Relaxed surfaces of Fe2MnAl (Fm-3m)

Miller indices refer to the conventional cell with roughly a = 5.6 Å. A slab's termination, or an adsorbate's site, needn't be the most stable one. Unless it was free, the lattice is the bulk crystal's, which may come from another functional.

A (110) slab (12 Al, 24 Fe and 12 Mn atoms), relaxed in r2SCAN:
48
Lattice="6.8989 0 0 2.3031 6.5032 0 0 0 24.234" pbc="T T F"
Fe 4.597 0.785 6.871
Al 2.301 1.626 6.861
Fe 6.903 2.467 6.871
Fe 2.299 4.037 6.871
Al 6.902 4.877 6.861
Fe 4.605 5.718 6.871
Mn 0 0 7.002
Mn 4.601 3.252 7.002
Mn 3.449 0 8.997
Fe 1.167 0.816 9.009
Al 5.75 1.626 9.014
Fe 3.434 2.436 9.009
Mn 1.152 3.252 8.997
Fe 5.768 4.067 9.009
Al 3.452 4.877 9.014
Fe 8.035 5.688 9.009
Mn 0 0 11.035
Mn 4.601 3.252 11.035
Fe 4.571 0.829 11.108
Al 2.301 1.626 11.06
Fe 6.929 2.422 11.108
Fe 2.273 4.081 11.108
Al 6.902 4.877 11.06
Fe 4.631 5.674 11.108
Fe 1.121 0.829 13.126
Fe 3.48 2.422 13.126
Fe 5.722 4.081 13.126
Fe 8.081 5.674 13.126
Mn 3.449 0 13.199
Al 5.75 1.626 13.174
Mn 1.152 3.252 13.199
Al 3.452 4.877 13.174
Mn 0 0 15.237
Fe 4.616 0.816 15.225
Al 2.301 1.626 15.22
Fe 6.884 2.436 15.225
Mn 4.601 3.252 15.237
Fe 2.318 4.067 15.225
Al 6.902 4.877 15.22
Fe 4.586 5.688 15.225
Mn 3.449 0 17.232
Mn 1.152 3.252 17.232
Fe 1.148 0.785 17.363
Al 5.75 1.626 17.373
Fe 3.453 2.467 17.363
Fe 5.749 4.037 17.363
Al 3.452 4.877 17.373
Fe 8.054 5.718 17.363

A (100) slab (8 Al, 16 Fe and 8 Mn atoms, net moment 1.1 μB), relaxed in r2SCAN with the first 16 atoms held:
32
Lattice="5.6308 0 0 0 5.6308 0 0 0 24.1396" pbc="T T F"
Fe 1.408 1.408 9.957
Fe 4.223 1.408 9.957
Fe 1.408 4.223 9.957
Fe 4.223 4.223 9.957
Al 0 0 11.366
Mn 2.815 0 11.366
Mn 0 2.815 11.366
Al 2.815 2.815 11.366
Fe 1.408 1.408 12.774
Fe 4.223 1.408 12.774
Fe 1.408 4.223 12.774
Fe 4.223 4.223 12.774
Mn 0 0 14.183
Al 2.815 0 14.183
Al 0 2.815 14.183
Mn 2.815 2.815 14.183
Fe 1.293 1.293 6.733
Fe 4.338 1.293 6.733
Fe 1.293 4.338 6.733
Fe 4.338 4.338 6.733
Mn 2.815 2.815 8.297
Mn 0 0 8.358
Al 2.815 0 8.392
Al 0 2.815 8.384
Fe 1.38 1.451 15.741
Fe 4.251 1.451 15.741
Fe 1.38 4.18 15.741
Fe 4.251 4.18 15.741
Al 0 0 17.177
Mn 2.815 0 17.292
Al 2.815 2.815 17.266
Mn 0 2.815 17.445

A (210) slab (24 Al, 48 Fe and 24 Mn atoms, net moment 9 μB), relaxed in r2SCAN:
96
Lattice="5.6308 0 0 0 12.5967 0 0 0 29.3908" pbc="T T F"
Mn 0 2.161 6.466
Al 2.815 2.102 6.639
Fe 1.272 6.788 6.955
Fe 4.359 6.788 6.955
Fe 1.424 0.156 7.195
Fe 4.206 0.156 7.195
Al 0 4.652 7.576
Mn 2.815 4.659 7.553
Al 2.815 10.717 7.736
Mn 0 10.752 7.855
Fe 1.403 8.72 8.279
Fe 4.228 8.72 8.279
Fe 1.369 2.759 8.595
Fe 4.262 2.759 8.595
Al 2.815 6.844 9.139
Mn 2.815 0.704 9.233
Mn 0 6.832 9.169
Al 0 0.655 9.262
Fe 1.385 4.849 9.784
Fe 4.246 4.849 9.784
Fe 1.46 11.245 9.812
Fe 4.17 11.245 9.812
Mn 2.815 9.2 10.384
Al 0 9.277 10.363
Al 2.815 2.967 10.716
Mn 0 2.945 10.755
Fe 1.372 7.326 11.182
Fe 4.259 7.326 11.182
Fe 1.437 1.006 11.382
Fe 4.194 1.006 11.382
Mn 2.815 5.412 11.812
Mn 0 11.586 11.818
Al 0 5.37 11.908
Al 2.815 11.594 11.9
Fe 1.418 9.64 12.456
Fe 4.213 9.64 12.456
Fe 1.454 3.492 12.797
Fe 4.177 3.492 12.797
Al 2.815 7.745 13.262
Mn 0 7.762 13.268
Al 0 1.51 13.39
Mn 2.815 1.482 13.492
Fe 1.375 12.112 13.885
Fe 4.256 12.112 13.885
Fe 1.431 5.75 14.008
Fe 4.2 5.75 14.008
Al 0 10.129 14.466
Mn 2.815 10.211 14.494
Mn 0 3.858 14.828
Al 2.815 3.8 14.912
Fe 1.419 8.223 15.349
Fe 4.212 8.223 15.349
Fe 1.345 1.873 15.473
Fe 4.286 1.873 15.473
Al 2.815 12.488 15.932
Mn 0 12.436 15.981
Al 0 6.237 16.127
Mn 2.815 6.214 16.125
Fe 1.406 10.446 16.587
Fe 4.225 10.446 16.587
Fe 1.382 4.265 16.915
Fe 4.249 4.265 16.915
Al 2.815 8.534 17.429
Mn 0 8.557 17.45
Al 0 2.219 17.541
Mn 2.815 2.278 17.469
Fe 1.442 0.221 17.977
Fe 4.189 0.221 17.977
Fe 1.4 6.622 18.253
Fe 4.231 6.622 18.253
Mn 2.815 10.83 18.735
Al 0 10.886 18.753
Mn 0 4.594 18.999
Al 2.815 4.633 19.05
Fe 1.41 8.887 19.534
Fe 4.221 8.887 19.534
Fe 1.424 2.631 19.553
Fe 4.207 2.631 19.553
Al 2.815 0.598 19.979
Mn 0 0.666 20.018
Al 0 6.983 20.277
Mn 2.815 6.952 20.372
Fe 1.423 11.24 20.909
Fe 4.207 11.24 20.909
Fe 1.289 5.02 21.17
Fe 4.342 5.02 21.17
Mn 2.815 2.988 21.645
Al 0 2.895 21.712
Al 2.815 9.176 21.691
Mn 0 9.281 21.758
Fe 1.456 0.815 22.088
Fe 4.175 0.815 22.088
Fe 1.299 7.19 22.443
Fe 4.332 7.19 22.443
Al 0 11.648 23.044
Mn 2.815 11.476 23.134

A (111) slab (16 Al, 32 Fe and 16 Mn atoms), relaxed in r2SCAN with the first 24 atoms held:
64
Lattice="6.8989 0 0 0 7.9632 0 0 0 26.4734" pbc="T T F"
Fe 4.605 0 11.204
Fe 1.155 1.991 11.204
Fe 4.605 3.982 11.204
Fe 1.155 5.972 11.204
Al 2.306 0 12.017
Al 5.755 1.991 12.017
Al 2.306 3.982 12.017
Al 5.755 5.972 12.017
Fe 0.007 0 12.83
Fe 3.456 1.991 12.83
Fe 0.007 3.982 12.83
Fe 3.456 5.972 12.83
Mn 4.606 0 13.643
Mn 1.157 1.991 13.643
Mn 4.606 3.982 13.643
Mn 1.157 5.972 13.643
Fe 2.307 0 14.456
Fe 5.757 1.991 14.456
Fe 2.307 3.982 14.456
Fe 5.757 5.972 14.456
Al 0.008 0 15.269
Al 3.457 1.991 15.269
Al 0.008 3.982 15.269
Al 3.457 5.972 15.269
Mn 2.254 0.019 6.951
Mn 5.704 1.972 6.951
Mn 2.254 4.001 6.951
Mn 5.704 5.953 6.951
Fe 3.396 2.018 7.813
Fe 6.845 3.954 7.813
Fe 3.396 6 7.813
Fe 6.845 7.936 7.813
Al 4.564 0.011 8.649
Al 1.114 1.98 8.649
Al 4.564 3.992 8.649
Al 1.114 5.962 8.649
Fe 5.718 2.008 9.557
Fe 2.269 3.964 9.557
Fe 5.718 5.99 9.557
Fe 2.269 7.946 9.557
Mn 6.877 0.029 10.28
Mn 3.427 1.962 10.28
Mn 6.877 4.011 10.28
Mn 3.427 5.943 10.28
Fe 1.153 2.024 16.181
Fe 4.602 3.948 16.181
Fe 1.153 6.006 16.181
Fe 4.602 7.93 16.181
Mn 2.306 0.078 16.916
Mn 5.755 1.912 16.916
Mn 2.306 4.06 16.916
Mn 5.755 5.894 16.916
Fe 3.429 2.1 17.91
Fe 6.878 3.873 17.91
Fe 3.429 6.081 17.91
Fe 6.878 7.854 17.91
Al 4.583 0.136 18.646
Al 1.133 1.855 18.646
Al 4.583 4.117 18.646
Al 1.133 5.837 18.646
Fe 5.762 2.135 19.348
Fe 2.313 3.837 19.348
Fe 5.762 6.117 19.348
Fe 2.313 7.819 19.348

A (100) slab (16 Al, 32 Fe and 16 Mn atoms, net moment 4.3 μB), relaxed in r2SCAN:
64
Lattice="5.6308 0 0 0 11.2617 0 0 0 25.5481" pbc="T T F"
Fe 1.54 7.216 6.425
Fe 4.091 7.216 6.425
Fe 1.54 9.676 6.425
Fe 4.091 9.676 6.425
Mn 2.815 2.815 7.865
Mn 0 0.035 7.969
Al 2.815 0.007 7.963
Mn 0 5.596 7.969
Al 2.815 5.624 7.963
Al 0 8.446 8.108
Mn 2.815 8.446 8.106
Al 0 2.815 8.2
Fe 1.475 1.4 9.607
Fe 4.156 1.4 9.607
Fe 1.475 4.23 9.607
Fe 4.156 4.23 9.607
Fe 1.44 6.981 9.644
Fe 4.19 6.981 9.644
Fe 1.44 9.911 9.644
Fe 4.19 9.911 9.644
Mn 0 2.815 11.103
Mn 0 8.446 11.115
Al 0 0.027 11.244
Al 2.815 2.815 11.192
Al 0 5.603 11.244
Al 2.815 8.446 11.174
Mn 2.815 0.011 11.304
Mn 2.815 5.62 11.304
Fe 1.408 1.486 12.774
Fe 4.223 1.486 12.774
Fe 1.408 4.145 12.774
Fe 4.223 4.145 12.774
Fe 1.408 7.099 12.774
Fe 4.223 7.099 12.774
Fe 1.408 9.793 12.774
Fe 4.223 9.793 12.774
Mn 0 0.011 14.244
Mn 0 5.62 14.244
Al 2.815 0.027 14.304
Al 2.815 5.603 14.304
Al 0 2.815 14.356
Mn 2.815 2.815 14.446
Al 0 8.446 14.374
Mn 2.815 8.446 14.433
Fe 1.34 1.4 15.941
Fe 4.29 1.4 15.941
Fe 1.34 4.23 15.941
Fe 4.29 4.23 15.941
Fe 1.375 6.981 15.904
Fe 4.256 6.981 15.904
Fe 1.375 9.911 15.904
Fe 4.256 9.911 15.904
Al 2.815 2.815 17.348
Mn 0 8.446 17.442
Al 2.815 8.446 17.44
Al 0 0.007 17.585
Mn 2.815 0.035 17.579
Al 0 5.624 17.585
Mn 2.815 5.596 17.579
Mn 0 2.815 17.683
Fe 1.276 7.216 19.123
Fe 4.355 7.216 19.123
Fe 1.276 9.676 19.123
Fe 4.355 9.676 19.123
